Relaxed structures: Fddd RuAl2(001) on Pnma Ca2Ge(001)

2 cells of RuAl2(001) on 1 of Ca2Ge(001), with [100] along [010]; the film is strained by +2.6% and −4.4% in the plane and +0.5% along its normal. The learned potential PET-MAD placed the film on the substrate, for up to three pairs of terminations. DFT then relaxed up to 6 Å on each side of the interface, with the rest of the substrate held and the rest of the film rigid, and the same atoms of each slab alone.

The interface (44 Al, 20 Ca, 10 Ge and 22 Ru atoms), relaxed in r2SCAN+rVV10:
96
Lattice="4.8228 0 0 0 7.6155 0 0 0 60.48" pbc="T T F"
Ca 3.617 3.532 7.698
Ge 1.203 1.95 8.357
Ca 1.197 6.615 8.356
Ca 3.615 1.082 9.859
Ge 3.609 5.694 9.981
Ca 1.204 3.701 10.748
Ca 1.208 7.516 12.027
Ge 3.617 1.931 12.707
Ca 3.617 4.983 12.947
Ca 1.206 2.633 14.321
Ge 1.206 5.685 14.562
Ca 3.617 0.141 15.239
Ca 3.617 3.948 16.529
Ge 1.206 1.877 17.206
Ca 1.206 6.441 17.447
Ca 3.617 1.175 18.82
Ge 3.617 5.738 19.061
Ca 1.206 3.667 19.738
Ca 1.206 7.475 21.028
Ge 3.617 1.931 21.705
Ca 3.617 4.983 21.946
Ca 1.206 2.633 23.319
Ge 1.206 5.685 23.56
Ca 3.602 0.181 24.224
Ca 3.574 3.971 25.484
Ge 1.155 1.798 26.075
Ca 1.161 6.549 26.488
Ca 3.555 1.103 27.973
Ge 3.55 5.653 28.163
Ca 1.127 3.686 28.276
Al 0.972 0.466 30.582
Al 3.361 4.21 30.56
Ru 3.255 6.754 30.657
Al 0.838 5.465 30.776
Al 3.266 1.678 30.893
Ru 0.836 2.929 30.901
Al 2.135 3.562 32.93
Al 4.515 7.377 32.883
Ru 2.069 1.024 32.988
Ru 4.468 4.878 32.955
Al 2.096 6.168 32.97
Al 4.527 2.367 33.053
Al 3.312 0.436 35.148
Al 0.877 4.253 35.149
Al 0.898 1.625 35.204
Ru 3.277 2.95 35.176
Al 3.285 5.449 35.178
Ru 0.868 6.75 35.167
Ru 4.491 1.047 37.371
Al 2.081 2.355 37.373
Al 4.495 3.549 37.368
Ru 2.079 4.855 37.371
Al 4.492 6.162 37.373
Al 2.084 7.356 37.368
Al 0.875 0.451 39.572
Al 3.289 1.645 39.576
Ru 0.874 2.952 39.574
Al 3.287 4.259 39.572
Al 0.877 5.453 39.576
Ru 3.286 6.759 39.574
Ru 2.079 1.047 41.778
Al 4.492 2.355 41.78
Al 2.084 3.549 41.776
Ru 4.491 4.855 41.778
Al 2.081 6.162 41.78
Al 4.495 7.356 41.776
Al 3.287 0.451 43.979
Al 0.877 1.645 43.983
Ru 3.286 2.952 43.982
Al 0.875 4.259 43.979
Al 3.289 5.453 43.983
Ru 0.874 6.759 43.982
Ru 4.491 1.047 46.186
Al 2.081 2.355 46.187
Al 4.495 3.549 46.183
Ru 2.079 4.855 46.186
Al 4.492 6.162 46.187
Al 2.084 7.356 46.183
Al 0.872 0.451 48.381
Al 3.294 1.647 48.385
Ru 0.873 2.952 48.351
Al 3.283 4.259 48.381
Al 0.882 5.455 48.385
Ru 3.285 6.76 48.351
Ru 2.083 1.047 50.516
Ru 4.494 4.855 50.516
Al 4.51 2.35 50.601
Al 2.07 3.551 50.596
Al 2.098 6.157 50.601
Al 4.482 7.359 50.596
Ru 3.293 2.955 52.662
Ru 0.882 6.763 52.662
Al 3.255 0.445 52.878
Al 0.918 1.661 52.881
Al 0.844 4.253 52.878
Al 3.33 5.468 52.881

The strained slab of Fddd RuAl2(001) alone (44 Al and 22 Ru atoms), relaxed in r2SCAN+rVV10:
66
Lattice="4.8228 0 0 0 7.6155 0 0 0 35.84" pbc="T T F"
Al 0.868 0.507 6.837
Al 3.199 1.73 6.838
Al 3.279 4.315 6.837
Al 0.787 5.538 6.838
Ru 0.828 3.022 6.973
Ru 3.239 6.83 6.973
Ru 2.033 1.119 9.121
Al 4.435 2.423 9.101
Al 2.044 3.621 9.1
Ru 4.444 4.926 9.121
Al 2.024 6.231 9.101
Al 4.456 7.429 9.1
Al 3.24 0.523 11.312
Al 0.828 1.714 11.314
Ru 3.239 3.022 11.315
Al 0.828 4.331 11.312
Al 3.24 5.522 11.315
Ru 0.827 6.83 11.315
Ru 4.443 1.118 13.513
Al 2.033 2.425 13.515
Al 4.448 3.619 13.511
Ru 2.032 4.926 13.513
Al 4.444 6.233 13.515
Al 2.036 7.427 13.511
Al 0.828 0.522 15.714
Al 3.241 1.716 15.718
Ru 0.827 3.022 15.716
Al 3.239 4.33 15.714
Al 0.83 5.524 15.718
Ru 3.238 6.83 15.716
Ru 2.032 1.118 17.921
Al 4.444 2.425 17.922
Al 2.036 3.619 17.918
Ru 4.443 4.926 17.921
Al 2.033 6.233 17.922
Al 4.448 7.427 17.918
Al 3.239 0.522 20.122
Al 0.83 1.716 20.125
Ru 3.238 3.022 20.124
Al 0.828 4.33 20.122
Al 3.241 5.524 20.125
Ru 0.827 6.83 20.124
Ru 4.443 1.118 22.328
Al 2.033 2.425 22.33
Al 4.448 3.619 22.326
Ru 2.032 4.926 22.328
Al 4.444 6.233 22.33
Al 2.036 7.427 22.326
Al 0.824 0.522 24.524
Al 3.246 1.718 24.527
Ru 0.826 3.023 24.493
Al 3.235 4.329 24.524
Al 0.835 5.526 24.527
Ru 3.237 6.831 24.493
Ru 2.035 1.118 26.658
Al 4.462 2.42 26.744
Al 2.023 3.622 26.738
Ru 4.447 4.926 26.658
Al 2.051 6.228 26.744
Al 4.434 7.43 26.738
Ru 3.246 3.026 28.805
Ru 0.835 6.834 28.805
Al 3.207 0.516 29.02
Al 0.871 1.731 29.023
Al 0.796 4.324 29.02
Al 3.282 5.539 29.023
